Relaxed crystal structures

Co(SO4)F (P-1), relaxed in r2SCAN+U+rVV10:
{"group": "P-1", "cell": {"a": 5.118, "b": 5.029, "c": 7.298, "alpha": 68.44, "beta": 68.63, "gamma": 85.4}, "sites": [["Co", "1a", 0, 0, 0], ["Co", "1g", 0, 0.5, 0.5], ["S", "2i", 0.3667, 0.0722, 0.2641], ["O", "2i", 0.2407, 0.1976, 0.4272], ["O", "2i", 0.236, 0.1674, 0.1032], ["O", "2i", 0.3314, 0.8423, 0.8336], ["O", "2i", 0.3323, 0.7534, 0.3701], ["F", "2i", 0.0558, 0.3438, 0.7701]]}

CoOF (P21/m), relaxed in r2SCAN+U+rVV10:
{"group": "P2_1/m", "cell": {"a": 4.987, "b": 2.797, "c": 4.343, "beta": 91.51}, "sites": [["Co", "2e", 0.265, 0.25, -0.0034], ["O", "2e", 0.5848, 0.25, 0.2146], ["F", "2e", 0.9159, 0.25, 0.7726]]}

MgCo2Si4O10F2 (P-1), relaxed in r2SCAN+U+rVV10:
{"group": "P-1", "cell": {"a": 5.289, "b": 5.297, "c": 9.475, "alpha": 86.24, "beta": 102.37, "gamma": 120.23}, "sites": [["Mg", "1a", 0, 0, 0], ["Co", "2i", 0.3304, 0.6695, -0.0003], ["Si", "2i", 0.7952, 0.0282, 0.2965], ["Si", "2i", 0.1274, 0.6967, 0.2962], ["O", "2i", 0.0498, 0.6836, 0.1189], ["O", "2i", 0.7222, 0.009, 0.1192], ["O", "2i", 1.0035, 0.8851, 0.3548], ["O", "2i", 0.4856, 0.8511, 0.353], ["O", "2i", 0.9678, 0.3681, 0.3516], ["F", "2i", 0.3727, 0.3362, 0.1105]]}

CsLiCo2Si4O10F2 (C2/m), relaxed in r2SCAN+U+rVV10:
{"group": "C2/m", "cell": {"a": 5.237, "b": 9.052, "c": 10.625, "beta": 99.66}, "sites": [["Cs", "2b", 0, 0.5, 0], ["Li", "2c", 0, 0, 0.5], ["Co", "4h", 0, 0.3339, 0.5], ["Si", "8j", 0.0818, 0.1667, 0.2411], ["O", "4i", 0.0613, 0, 0.1799], ["O", "8j", 0.3114, 0.2498, 0.18], ["O", "8j", 0.1328, 0.1667, 0.3927], ["F", "4i", 0.1302, 0.5, 0.3918]]}

CsLiMg3Co8Si16O40F8 (C2/m), relaxed in r2SCAN+U+rVV10:
{"group": "C2/m", "cell": {"a": 10.54, "b": 18.277, "c": 10.732, "beta": 108.63}, "sites": [["Cs", "2a", 0, 0, 0], ["Li", "2c", 0, 0, 0.5], ["Mg", "2d", 0, 0.5, 0.5], ["Mg", "4f", 0.25, 0.25, 0.5], ["Co", "4h", 0, 0.1634, 0.5], ["Co", "4h", 0, 0.3347, 0.5], ["Co", "8j", 0.2473, 0.083, 0.4991], ["Si", "8j", 0.3285, 0.0832, 0.2308], ["Si", "8j", 0.8274, 0.0833, 0.2328], ["Si", "8j", 0.0779, 0.1674, 0.2307], ["Si", "8j", 0.5783, 0.1666, 0.2295], ["O", "8j", 0.3809, 0.0816, 0.3911], ["O", "8j", 0.8787, 0.0837, 0.3914], ["O", "8j", 0.1323, 0.1687, 0.3905], ["O", "8j", 0.6317, 0.1677, 0.3903], ["O", "4i", 0.3083, 0, 0.1746], ["O", "4i", 0.8131, 0, 0.1762], ["O", "8j", 0.061, 0.2501, 0.1748], ["O", "8j", 0.1836, 0.1233, 0.1764], ["O", "8j", 0.4347, 0.1258, 0.1776], ["O", "8j", 0.6844, 0.1241, 0.1751], ["O", "8j", 0.936, 0.1244, 0.1774], ["F", "4i", 0.133, 0, 0.3927], ["F", "4i", 0.6245, 0, 0.3954], ["F", "8j", 0.3798, 0.2499, 0.3998]]}

Mg4Co8Si16O39ClF9 (P1), relaxed in r2SCAN+U+rVV10:
{"group": "P1", "cell": {"a": 10.577, "b": 10.581, "c": 11.444, "alpha": 81.35, "beta": 107.73, "gamma": 120.15}, "sites": [["Mg", "1a", 0.0001, 0.0005, 0.0008], ["Mg", "1a", 0.4993, -0.0008, 0.0005], ["Mg", "1a", -0.0012, 0.501, -0.0014], ["Mg", "1a", 0.5011, 0.5006, 0.001], ["Co", "1a", 0.1672, 0.335, -0.003], ["Co", "1a", 0.6643, 0.3354, -0.0002], ["Co", "1a", 0.1647, 0.8348, 0.0004], ["Co", "1a", 0.6658, 0.8348, 0.0007], ["Co", "1a", 0.3367, 0.1649, 0.0017], ["Co", "1a", 0.8305, 0.1632, -0.0021], ["Co", "1a", 0.3345, 0.6651, 0.0005], ["Co", "1a", 0.8363, 0.6647, 0.0023], ["Si", "1a", 0.1134, 0.334, 0.3455], ["Si", "1a", 0.5824, 0.3335, 0.2531], ["Si", "1a", 0.0816, 0.8346, 0.2526], ["Si", "1a", 0.5812, 0.833, 0.2519], ["Si", "1a", 0.416, -0.0004, 0.2529], ["Si", "1a", 0.9157, 0.0014, 0.252], ["Si", "1a", 0.4146, 0.4984, 0.2516], ["Si", "1a", 0.9168, 0.4998, 0.2532], ["Si", "1a", 0.9175, 0.6669, 0.7479], ["Si", "1a", 0.418, 0.6661, 0.749], ["Si", "1a", 0.917, 0.1659, 0.7488], ["Si", "1a", 0.4182, 0.1663, 0.7486], ["Si", "1a", 0.5825, -0.0006, 0.7478], ["Si", "1a", 0.0842, 0.0006, 0.7492], ["Si", "1a", 0.585, 0.5007, 0.749], ["Si", "1a", 0.0835, 0.5006, 0.7484], ["O", "1a", 0.5323, 0.3356, 0.1027], ["O", "1a", 0.0313, 0.8361, 0.1021], ["O", "1a", 0.5317, 0.8353, 0.1015], ["O", "1a", 0.3687, -0.0012, 0.1024], ["O", "1a", 0.8689, 0.0011, 0.1016], ["O", "1a", 0.3676, 0.4976, 0.1011], ["O", "1a", 0.8694, 0.4976, 0.1027], ["O", "1a", 0.5184, 0.4197, 0.3022], ["O", "1a", 0.5182, 0.9192, 0.3025], ["O", "1a", 0.0197, 0.9229, 0.3019], ["O", "1a", 0.0214, 0.4237, 0.3043], ["O", "1a", 0.7653, 0.413, 0.3009], ["O", "1a", 0.2646, 0.9134, 0.3005], ["O", "1a", 0.7641, 0.9125, 0.2995], ["O", "1a", 0.2635, 0.4116, 0.2977], ["O", "1a", 0.512, 0.1666, 0.3011], ["O", "1a", 0.5095, 0.6658, 0.2991], ["O", "1a", 0.0099, 0.6677, 0.2999], ["O", "1a", 0.0074, 0.1673, 0.2993], ["O", "1a", 0.9667, 0.6647, 0.8984], ["O", "1a", 0.4682, 0.6647, 0.8996], ["O", "1a", 0.9674, 0.1642, 0.8993], ["O", "1a", 0.4685, 0.164, 0.899], ["O", "1a", 0.6291, -0.0007, 0.8983], ["O", "1a", 0.1321, 0.0016, 0.8997], ["O", "1a", 0.6332, 0.5021, 0.8997], ["O", "1a", 0.1317, 0.5017, 0.8988], ["O", "1a", 0.4843, 0.5823, 0.7001], ["O", "1a", 0.9826, 0.5821, 0.6983], ["O", "1a", 0.4817, 0.0808, 0.6977], ["O", "1a", 0.9818, 0.0806, 0.6997], ["O", "1a", 0.2351, 0.5855, 0.7012], ["O", "1a", 0.7348, 0.5855, 0.6994], ["O", "1a", 0.2353, 0.0847, 0.7014], ["O", "1a", 0.7341, 0.0846, 0.7006], ["O", "1a", 0.4861, 0.8324, 0.6998], ["O", "1a", 0.9874, 0.8337, 0.7005], ["O", "1a", 0.4889, 0.3334, 0.7018], ["O", "1a", 0.9854, 0.333, 0.7016], ["F", "1a", 0.026, 0.3375, 0.0844], ["F", "1a", 0.194, 0.1641, 0.0933], ["F", "1a", 0.692, 0.162, 0.094], ["F", "1a", 0.1919, 0.6623, 0.0928], ["F", "1a", 0.694, 0.6628, 0.0954], ["F", "1a", 0.8076, 0.8378, 0.9068], ["F", "1a", 0.306, 0.8373, 0.9068], ["F", "1a", 0.804, 0.3372, 0.9048], ["F", "1a", 0.3101, 0.3382, 0.9046], ["Cl", "1a", 0.179, 0.3326, 0.5302]]}

Mg4Co8Si16O39(OCN)F9 (P1), relaxed in r2SCAN+U+rVV10:
{"group": "P1", "cell": {"a": 10.58, "b": 10.567, "c": 11.878, "alpha": 89.13, "beta": 99.35, "gamma": 120.12}, "sites": [["Mg", "1a", -0.0003, 0.001, 0.0013], ["Mg", "1a", 0.499, 0.0001, 0.0008], ["Mg", "1a", -0.0003, 0.5021, 0.0005], ["Mg", "1a", 0.5003, 0.5007, 0.0012], ["Co", "1a", 0.1668, 0.3348, -0.0011], ["Co", "1a", 0.6651, 0.3361, 0.0029], ["Co", "1a", 0.1649, 0.8353, 0.0015], ["Co", "1a", 0.6646, 0.8359, 0.0023], ["Co", "1a", 0.3353, 0.1649, -0.0001], ["Co", "1a", 0.831, 0.164, -0.0021], ["Co", "1a", 0.3347, 0.665, 0], ["Co", "1a", 0.835, 0.6658, 0.002], ["Si", "1a", 0.0737, 0.3649, 0.3249], ["Si", "1a", 0.5527, 0.3563, 0.2364], ["Si", "1a", 0.0529, 0.8577, 0.236], ["Si", "1a", 0.552, 0.8555, 0.2358], ["Si", "1a", 0.3869, 0.0226, 0.2363], ["Si", "1a", 0.8863, 0.024, 0.2355], ["Si", "1a", 0.3847, 0.5212, 0.2353], ["Si", "1a", 0.8881, 0.5224, 0.2382], ["Si", "1a", 0.9465, 0.6451, 0.7662], ["Si", "1a", 0.447, 0.6445, 0.7662], ["Si", "1a", 0.9458, 0.1442, 0.7662], ["Si", "1a", 0.4467, 0.1445, 0.7661], ["Si", "1a", 0.6113, 0.9774, 0.7652], ["Si", "1a", 0.1126, 0.9792, 0.7662], ["Si", "1a", 0.6132, 0.4782, 0.7666], ["Si", "1a", 0.1126, 0.4794, 0.766], ["O", "1a", 0.5198, 0.3445, 0.0959], ["O", "1a", 0.0202, 0.8454, 0.0956], ["O", "1a", 0.5191, 0.8442, 0.0954], ["O", "1a", 0.357, 0.0088, 0.096], ["O", "1a", 0.8566, 0.0097, 0.0952], ["O", "1a", 0.3557, 0.5076, 0.0951], ["O", "1a", 0.859, 0.5062, 0.0978], ["O", "1a", 0.4818, 0.4458, 0.2822], ["O", "1a", 0.4832, 0.9465, 0.2828], ["O", "1a", 0.9851, 0.9503, 0.2819], ["O", "1a", 0.9858, 0.4511, 0.2905], ["O", "1a", 0.73, 0.441, 0.2809], ["O", "1a", 0.2302, 0.941, 0.2808], ["O", "1a", 0.7294, 0.9394, 0.2798], ["O", "1a", 0.2285, 0.4395, 0.2784], ["O", "1a", 0.4777, 0.1939, 0.2816], ["O", "1a", 0.4756, 0.6928, 0.2804], ["O", "1a", 0.9757, 0.695, 0.2805], ["O", "1a", 0.9725, 0.1942, 0.2796], ["O", "1a", 0.9789, 0.6566, 0.9067], ["O", "1a", 0.4799, 0.6566, 0.9066], ["O", "1a", 0.9788, 0.156, 0.9066], ["O", "1a", 0.4802, 0.1564, 0.9066], ["O", "1a", 0.6405, 0.9903, 0.9055], ["O", "1a", 0.1426, 0.9938, 0.9067], ["O", "1a", 0.6436, 0.4926, 0.9071], ["O", "1a", 0.1434, 0.4941, 0.9062], ["O", "1a", 0.5189, 0.5564, 0.7203], ["O", "1a", 0.0176, 0.5564, 0.7194], ["O", "1a", 0.5162, 0.0544, 0.7189], ["O", "1a", 0.0157, 0.0546, 0.7194], ["O", "1a", 0.2694, 0.5586, 0.7215], ["O", "1a", 0.7694, 0.5592, 0.7215], ["O", "1a", 0.2694, 0.0577, 0.7224], ["O", "1a", 0.7685, 0.059, 0.7214], ["O", "1a", 0.5201, 0.8062, 0.7199], ["O", "1a", 0.0209, 0.8076, 0.7216], ["O", "1a", 0.5232, 0.3071, 0.7219], ["O", "1a", 0.0203, 0.3073, 0.7221], ["O", "1a", 0.2464, 0.2902, 0.5999], ["F", "1a", 0.0162, 0.3454, 0.0802], ["F", "1a", 0.1825, 0.1717, 0.0883], ["F", "1a", 0.6823, 0.1703, 0.0881], ["F", "1a", 0.182, 0.6706, 0.0887], ["F", "1a", 0.6827, 0.6712, 0.0894], ["F", "1a", 0.8172, 0.8303, 0.9138], ["F", "1a", 0.3164, 0.8297, 0.913], ["F", "1a", 0.8159, 0.3307, 0.9122], ["F", "1a", 0.3189, 0.3301, 0.9122], ["N", "1a", 0.1142, 0.3743, 0.4703], ["C", "1a", 0.1822, 0.3301, 0.5343]]}

Mg4Co8Si16O39(CN)F9 (P1), relaxed in r2SCAN+U+rVV10:
{"group": "P1", "cell": {"a": 10.583, "b": 10.581, "c": 11.635, "alpha": 81.61, "beta": 107.31, "gamma": 120.15}, "sites": [["Mg", "1a", 0.0006, 0.0014, 0.0012], ["Mg", "1a", 0.4996, 0.0001, 0.001], ["Mg", "1a", -0.0003, 0.5013, -0.0009], ["Mg", "1a", 0.5007, 0.5002, 0.0005], ["Co", "1a", 0.167, 0.3346, -0.0026], ["Co", "1a", 0.6652, 0.3353, 0.002], ["Co", "1a", 0.1637, 0.8359, -0.0006], ["Co", "1a", 0.6655, 0.8347, 0.0006], ["Co", "1a", 0.3355, 0.1646, -0.0005], ["Co", "1a", 0.831, 0.1639, -0.0026], ["Co", "1a", 0.334, 0.6653, 0.0004], ["Co", "1a", 0.8367, 0.6648, 0.0023], ["Si", "1a", 0.1104, 0.3345, 0.3366], ["Si", "1a", 0.5804, 0.3332, 0.2483], ["Si", "1a", 0.08, 0.8349, 0.2484], ["Si", "1a", 0.579, 0.8336, 0.2473], ["Si", "1a", 0.4134, -0.0004, 0.2484], ["Si", "1a", 0.9133, 0.0008, 0.2475], ["Si", "1a", 0.4141, 0.4993, 0.2471], ["Si", "1a", 0.9149, 0.5004, 0.2489], ["Si", "1a", 0.9202, 0.6669, 0.7527], ["Si", "1a", 0.4203, 0.6658, 0.754], ["Si", "1a", 0.919, 0.1658, 0.7534], ["Si", "1a", 0.4203, 0.1666, 0.7535], ["Si", "1a", 0.5845, -0.0007, 0.7531], ["Si", "1a", 0.0859, 0.0008, 0.7532], ["Si", "1a", 0.5875, 0.5006, 0.754], ["Si", "1a", 0.0859, 0.5004, 0.7533], ["O", "1a", 0.5315, 0.335, 0.1007], ["O", "1a", 0.0312, 0.8363, 0.1008], ["O", "1a", 0.5307, 0.8355, 0.0997], ["O", "1a", 0.3672, 0.999, 0.1009], ["O", "1a", 0.8684, 0.0018, 0.1002], ["O", "1a", 0.3667, 0.4978, 0.0998], ["O", "1a", 0.8696, 0.4974, 0.1015], ["O", "1a", 0.5165, 0.42, 0.2966], ["O", "1a", 0.5148, 0.9189, 0.2969], ["O", "1a", 0.0161, 0.9218, 0.2966], ["O", "1a", 0.0191, 0.4239, 0.3009], ["O", "1a", 0.763, 0.4131, 0.2953], ["O", "1a", 0.2623, 0.9146, 0.2961], ["O", "1a", 0.7615, 0.9139, 0.2941], ["O", "1a", 0.2639, 0.4132, 0.2948], ["O", "1a", 0.5101, 0.1668, 0.296], ["O", "1a", 0.5084, 0.6666, 0.2939], ["O", "1a", 0.0083, 0.6679, 0.295], ["O", "1a", 0.0068, 0.1666, 0.2961], ["O", "1a", 0.9688, 0.6652, 0.9005], ["O", "1a", 0.4689, 0.6643, 0.902], ["O", "1a", 0.9685, 0.1645, 0.9013], ["O", "1a", 0.4696, 0.1649, 0.9015], ["O", "1a", 0.6302, -0.0004, 0.901], ["O", "1a", 0.1323, 0.0024, 0.9012], ["O", "1a", 0.6342, 0.5016, 0.9018], ["O", "1a", 0.1328, 0.5014, 0.9011], ["O", "1a", 0.4903, 0.5853, 0.7063], ["O", "1a", 0.9864, 0.5827, 0.7043], ["O", "1a", 0.4847, 0.081, 0.7043], ["O", "1a", 0.982, 0.0787, 0.705], ["O", "1a", 0.238, 0.5866, 0.7074], ["O", "1a", 0.7381, 0.5848, 0.7057], ["O", "1a", 0.2379, 0.0822, 0.7074], ["O", "1a", 0.7365, 0.0841, 0.707], ["O", "1a", 0.4884, 0.8324, 0.7063], ["O", "1a", 0.9893, 0.8335, 0.7061], ["O", "1a", 0.493, 0.3334, 0.7074], ["O", "1a", 0.9853, 0.3328, 0.7074], ["F", "1a", 0.0264, 0.3378, 0.085], ["F", "1a", 0.1931, 0.1634, 0.0928], ["F", "1a", 0.6928, 0.1623, 0.0929], ["F", "1a", 0.1909, 0.6625, 0.0924], ["F", "1a", 0.6934, 0.6625, 0.0936], ["F", "1a", 0.8089, 0.8379, 0.9097], ["F", "1a", 0.3067, 0.838, 0.9087], ["F", "1a", 0.8061, 0.3383, 0.9075], ["F", "1a", 0.3099, 0.3376, 0.9082], ["C", "1a", 0.1681, 0.3337, 0.5015], ["N", "1a", 0.2044, 0.3329, 0.6052]]}

Mg3Co9Si16O39(CN)F9 (P1), relaxed in r2SCAN+U+rVV10:
{"group": "P1", "cell": {"a": 10.584, "b": 10.574, "c": 11.676, "alpha": 81.43, "beta": 107.49, "gamma": 120.02}, "sites": [["Co", "1a", -0.0005, 0.0011, -0.0005], ["Co", "1a", 0.5013, 0.0003, -0.0002], ["Mg", "1a", 0.0007, 0.5, -0.0015], ["Co", "1a", 0.4994, 0.499, 0], ["Mg", "1a", 0.166, 0.3326, -0.0013], ["Co", "1a", 0.6675, 0.3357, 0.0015], ["Co", "1a", 0.1649, 0.8342, 0.0011], ["Co", "1a", 0.6662, 0.8358, -0.0002], ["Co", "1a", 0.334, 0.1631, -0.0011], ["Mg", "1a", 0.8343, 0.1667, -0.0019], ["Co", "1a", 0.3334, 0.6637, -0.0006], ["Co", "1a", 0.8353, 0.6646, -0.0003], ["Si", "1a", 0.1127, 0.3336, 0.337], ["Si", "1a", 0.5819, 0.3314, 0.2466], ["Si", "1a", 0.0811, 0.8339, 0.2467], ["Si", "1a", 0.5808, 0.832, 0.2463], ["Si", "1a", 0.4149, -0.0018, 0.2477], ["Si", "1a", 0.9149, 0.0011, 0.2462], ["Si", "1a", 0.4148, 0.4977, 0.2464], ["Si", "1a", 0.9165, 0.4995, 0.2468], ["Si", "1a", 0.9201, 0.6663, 0.7534], ["Si", "1a", 0.4197, 0.6668, 0.7541], ["Si", "1a", 0.9184, 0.1662, 0.753], ["Si", "1a", 0.4195, 0.167, 0.7535], ["Si", "1a", 0.5861, 0.0009, 0.7532], ["Si", "1a", 0.085, -0.0002, 0.753], ["Si", "1a", 0.5866, 0.5004, 0.7536], ["Si", "1a", 0.0857, 0.4993, 0.7538], ["O", "1a", 0.5316, 0.3308, 0.0993], ["O", "1a", 0.0323, 0.8343, 0.0993], ["O", "1a", 0.5312, 0.8327, 0.099], ["O", "1a", 0.3667, 0.9976, 0.1004], ["O", "1a", 0.8681, 0.0057, 0.0994], ["O", "1a", 0.3619, 0.4943, 0.0996], ["O", "1a", 0.8717, 0.4974, 0.1], ["O", "1a", 0.5178, 0.4183, 0.294], ["O", "1a", 0.5156, 0.9165, 0.2955], ["O", "1a", 0.0169, 0.9208, 0.2937], ["O", "1a", 0.0208, 0.4228, 0.2987], ["O", "1a", 0.7644, 0.4121, 0.2926], ["O", "1a", 0.2635, 0.9137, 0.2945], ["O", "1a", 0.7632, 0.9135, 0.2926], ["O", "1a", 0.2671, 0.4126, 0.297], ["O", "1a", 0.5126, 0.1652, 0.295], ["O", "1a", 0.5111, 0.665, 0.2928], ["O", "1a", 0.0097, 0.6668, 0.2931], ["O", "1a", 0.01, 0.1656, 0.2973], ["O", "1a", 0.9687, 0.6641, 0.9009], ["O", "1a", 0.469, 0.6663, 0.9019], ["O", "1a", 0.9671, 0.1675, 0.9002], ["O", "1a", 0.4698, 0.168, 0.9013], ["O", "1a", 0.6372, 0.0042, 0.9006], ["O", "1a", 0.133, 0.0004, 0.9007], ["O", "1a", 0.6345, 0.4999, 0.9014], ["O", "1a", 0.1327, 0.4974, 0.901], ["O", "1a", 0.49, 0.586, 0.7073], ["O", "1a", 0.9858, 0.5819, 0.7052], ["O", "1a", 0.4851, 0.082, 0.7056], ["O", "1a", 0.9817, 0.0784, 0.7057], ["O", "1a", 0.2377, 0.5872, 0.7079], ["O", "1a", 0.7377, 0.5845, 0.7067], ["O", "1a", 0.2373, 0.0815, 0.7078], ["O", "1a", 0.7358, 0.0843, 0.7047], ["O", "1a", 0.4882, 0.8336, 0.7073], ["O", "1a", 0.9882, 0.8328, 0.7062], ["O", "1a", 0.4912, 0.3336, 0.7068], ["O", "1a", 0.9849, 0.3329, 0.7057], ["F", "1a", 0.0282, 0.3333, 0.0819], ["F", "1a", 0.1979, 0.1723, 0.0937], ["F", "1a", 0.7061, 0.1687, 0.0921], ["F", "1a", 0.1922, 0.6603, 0.0921], ["F", "1a", 0.7002, 0.6678, 0.0945], ["F", "1a", 0.8009, 0.8319, 0.9054], ["F", "1a", 0.3011, 0.8326, 0.9057], ["F", "1a", 0.8084, 0.3341, 0.909], ["F", "1a", 0.2969, 0.331, 0.9082], ["C", "1a", 0.1686, 0.3335, 0.5015], ["N", "1a", 0.204, 0.3334, 0.605]]}

Mg3Co9Si16O39(CN)F9 (P1), relaxed in r2SCAN+U:
{"group": "P1", "cell": {"a": 10.594, "b": 10.595, "c": 12.597, "alpha": 81.88, "beta": 106.32, "gamma": 120.09}, "sites": [["Co", "1a", 0, 0.001, 0], ["Co", "1a", 0.5025, 0.0001, 0.0003], ["Mg", "1a", 0.002, 0.5, -0.0009], ["Co", "1a", 0.5027, 0.5016, 0.002], ["Mg", "1a", 0.1674, 0.334, -0.0013], ["Co", "1a", 0.6684, 0.3347, 0.0015], ["Co", "1a", 0.1661, 0.8345, -0.0005], ["Co", "1a", 0.6683, 0.837, 0.0014], ["Co", "1a", 0.3358, 0.166, 0.0002], ["Mg", "1a", 0.8358, 0.1664, -0.0003], ["Co", "1a", 0.335, 0.664, -0.0003], ["Co", "1a", 0.8383, 0.6643, 0.0023], ["Si", "1a", 0.1074, 0.3341, 0.3153], ["Si", "1a", 0.5782, 0.3339, 0.2283], ["Si", "1a", 0.0767, 0.8344, 0.2282], ["Si", "1a", 0.5773, 0.8336, 0.2283], ["Si", "1a", 0.4108, -0.0001, 0.228], ["Si", "1a", 0.9118, 0.0022, 0.2295], ["Si", "1a", 0.4104, 0.4989, 0.2292], ["Si", "1a", 0.9132, 0.5, 0.2295], ["Si", "1a", 0.9261, 0.6661, 0.773], ["Si", "1a", 0.4267, 0.667, 0.7734], ["Si", "1a", 0.9254, 0.1668, 0.7725], ["Si", "1a", 0.4259, 0.1666, 0.7733], ["Si", "1a", 0.5926, 0.0007, 0.7727], ["Si", "1a", 0.0916, 0.0003, 0.7729], ["Si", "1a", 0.593, 0.5007, 0.7737], ["Si", "1a", 0.0926, 0.4999, 0.7729], ["O", "1a", 0.5323, 0.3343, 0.0925], ["O", "1a", 0.0307, 0.8349, 0.0923], ["O", "1a", 0.5317, 0.834, 0.0924], ["O", "1a", 0.366, 0.9994, 0.0922], ["O", "1a", 0.8683, 0.007, 0.0942], ["O", "1a", 0.3607, 0.4952, 0.0938], ["O", "1a", 0.8717, 0.4976, 0.0941], ["O", "1a", 0.5115, 0.4187, 0.2724], ["O", "1a", 0.5096, 0.9176, 0.2722], ["O", "1a", 0.0107, 0.9199, 0.2722], ["O", "1a", 0.0143, 0.4213, 0.2785], ["O", "1a", 0.7595, 0.4143, 0.2712], ["O", "1a", 0.2582, 0.9157, 0.271], ["O", "1a", 0.7585, 0.9159, 0.2718], ["O", "1a", 0.2626, 0.415, 0.2776], ["O", "1a", 0.5073, 0.1668, 0.2713], ["O", "1a", 0.5064, 0.6665, 0.271], ["O", "1a", 0.0069, 0.6675, 0.2714], ["O", "1a", 0.0077, 0.1662, 0.2779], ["O", "1a", 0.9708, 0.6634, 0.9088], ["O", "1a", 0.4731, 0.6673, 0.9097], ["O", "1a", 0.9701, 0.1677, 0.9082], ["O", "1a", 0.4723, 0.1665, 0.9095], ["O", "1a", 0.6404, 0.0036, 0.9086], ["O", "1a", 0.1367, 0.001, 0.9091], ["O", "1a", 0.6385, 0.5011, 0.9101], ["O", "1a", 0.136, 0.498, 0.9086], ["O", "1a", 0.4955, 0.5838, 0.7304], ["O", "1a", 0.9934, 0.5821, 0.7288], ["O", "1a", 0.4926, 0.0818, 0.7293], ["O", "1a", 0.991, 0.0803, 0.7293], ["O", "1a", 0.2457, 0.5864, 0.7308], ["O", "1a", 0.7449, 0.5844, 0.7298], ["O", "1a", 0.2448, 0.0841, 0.731], ["O", "1a", 0.744, 0.0855, 0.7282], ["O", "1a", 0.4964, 0.8338, 0.7302], ["O", "1a", 0.9965, 0.8332, 0.7304], ["O", "1a", 0.4981, 0.3337, 0.7314], ["O", "1a", 0.9952, 0.3335, 0.729], ["F", "1a", 0.0278, 0.3336, 0.0759], ["F", "1a", 0.1966, 0.1736, 0.0849], ["F", "1a", 0.7048, 0.1684, 0.0858], ["F", "1a", 0.191, 0.6614, 0.0835], ["F", "1a", 0.7018, 0.6699, 0.0909], ["F", "1a", 0.8035, 0.8309, 0.9128], ["F", "1a", 0.3048, 0.8321, 0.9133], ["F", "1a", 0.8114, 0.3333, 0.9183], ["F", "1a", 0.3019, 0.3341, 0.9156], ["C", "1a", 0.1589, 0.3339, 0.4677], ["N", "1a", 0.1913, 0.3337, 0.5631]]}

Mg3Co9Si16O39(CN)F9 (P1), relaxed in r2SCAN+U+rVV10:
{"group": "P1", "cell": {"a": 10.586, "b": 10.586, "c": 10.132, "alpha": 79.96, "beta": 110.41, "gamma": 120.02}, "sites": [["Co", "1a", 0, 0.001, 0], ["Co", "1a", 0.5017, -0.0006, -0.0002], ["Mg", "1a", 0.0004, 0.4994, -0.0018], ["Co", "1a", 0.5024, 0.5018, 0.0002], ["Mg", "1a", 0.167, 0.3333, -0.0011], ["Co", "1a", 0.668, 0.3345, 0.0018], ["Co", "1a", 0.1646, 0.8329, -0.0011], ["Co", "1a", 0.6667, 0.8334, -0.0015], ["Co", "1a", 0.3352, 0.1654, 0.0006], ["Mg", "1a", 0.8347, 0.1657, -0.001], ["Co", "1a", 0.3344, 0.6633, 0.0009], ["Co", "1a", 0.8353, 0.6641, 0.0004], ["Si", "1a", 0.1332, 0.3331, 0.397], ["Si", "1a", 0.5974, 0.3326, 0.2897], ["Si", "1a", 0.0963, 0.8336, 0.2896], ["Si", "1a", 0.5964, 0.8322, 0.2894], ["Si", "1a", 0.4295, -0.0013, 0.2877], ["Si", "1a", 0.9305, 0.0018, 0.2896], ["Si", "1a", 0.429, 0.4972, 0.29], ["Si", "1a", 0.9328, 0.4996, 0.2901], ["Si", "1a", 0.9042, 0.6658, 0.7098], ["Si", "1a", 0.4047, 0.6668, 0.7103], ["Si", "1a", 0.9044, 0.1663, 0.7108], ["Si", "1a", 0.4054, 0.1663, 0.7119], ["Si", "1a", 0.5723, 0.0005, 0.7112], ["Si", "1a", 0.0708, -0.0004, 0.7117], ["Si", "1a", 0.5719, 0.5004, 0.7103], ["Si", "1a", 0.0712, 0.4995, 0.7116], ["O", "1a", 0.5386, 0.334, 0.116], ["O", "1a", 0.0367, 0.833, 0.1157], ["O", "1a", 0.5391, 0.8324, 0.1156], ["O", "1a", 0.3721, 0.9978, 0.1148], ["O", "1a", 0.8732, 0.0039, 0.1165], ["O", "1a", 0.3693, 0.4945, 0.1169], ["O", "1a", 0.8779, 0.499, 0.1169], ["O", "1a", 0.5294, 0.4121, 0.3461], ["O", "1a", 0.5311, 0.9156, 0.3439], ["O", "1a", 0.0369, 0.9226, 0.3446], ["O", "1a", 0.0364, 0.4196, 0.3483], ["O", "1a", 0.7826, 0.4108, 0.3431], ["O", "1a", 0.2815, 0.9162, 0.3427], ["O", "1a", 0.7815, 0.9198, 0.3445], ["O", "1a", 0.2836, 0.4139, 0.3473], ["O", "1a", 0.5312, 0.1652, 0.3426], ["O", "1a", 0.5258, 0.665, 0.3434], ["O", "1a", 0.0356, 0.6669, 0.3448], ["O", "1a", 0.0302, 0.1663, 0.3471], ["O", "1a", 0.9604, 0.6625, 0.8826], ["O", "1a", 0.4634, 0.6663, 0.8838], ["O", "1a", 0.9618, 0.1677, 0.8832], ["O", "1a", 0.4642, 0.167, 0.8849], ["O", "1a", 0.6321, 0.0025, 0.8839], ["O", "1a", 0.1281, 0.0005, 0.8846], ["O", "1a", 0.6294, 0.501, 0.8835], ["O", "1a", 0.1274, 0.4977, 0.8838], ["O", "1a", 0.4704, 0.584, 0.6554], ["O", "1a", 0.968, 0.5815, 0.6543], ["O", "1a", 0.4683, 0.0816, 0.656], ["O", "1a", 0.9661, 0.0798, 0.6553], ["O", "1a", 0.2199, 0.5863, 0.6564], ["O", "1a", 0.7191, 0.5842, 0.654], ["O", "1a", 0.2202, 0.0823, 0.6579], ["O", "1a", 0.719, 0.0846, 0.6541], ["O", "1a", 0.4714, 0.8336, 0.6563], ["O", "1a", 0.9713, 0.833, 0.6565], ["O", "1a", 0.473, 0.3331, 0.6567], ["O", "1a", 0.9689, 0.333, 0.6549], ["F", "1a", 0.0329, 0.3332, 0.0946], ["F", "1a", 0.2036, 0.1728, 0.1083], ["F", "1a", 0.7112, 0.1681, 0.1071], ["F", "1a", 0.197, 0.6602, 0.1061], ["F", "1a", 0.1891, 0.3328, 0.5627], ["F", "1a", 0.7958, 0.8327, 0.885], ["F", "1a", 0.2957, 0.8306, 0.8895], ["F", "1a", 0.8024, 0.3327, 0.8941], ["F", "1a", 0.2939, 0.3335, 0.8927], ["C", "1a", 0.7167, 0.6682, 0.1354], ["N", "1a", 0.7526, 0.6663, 0.2582]]}
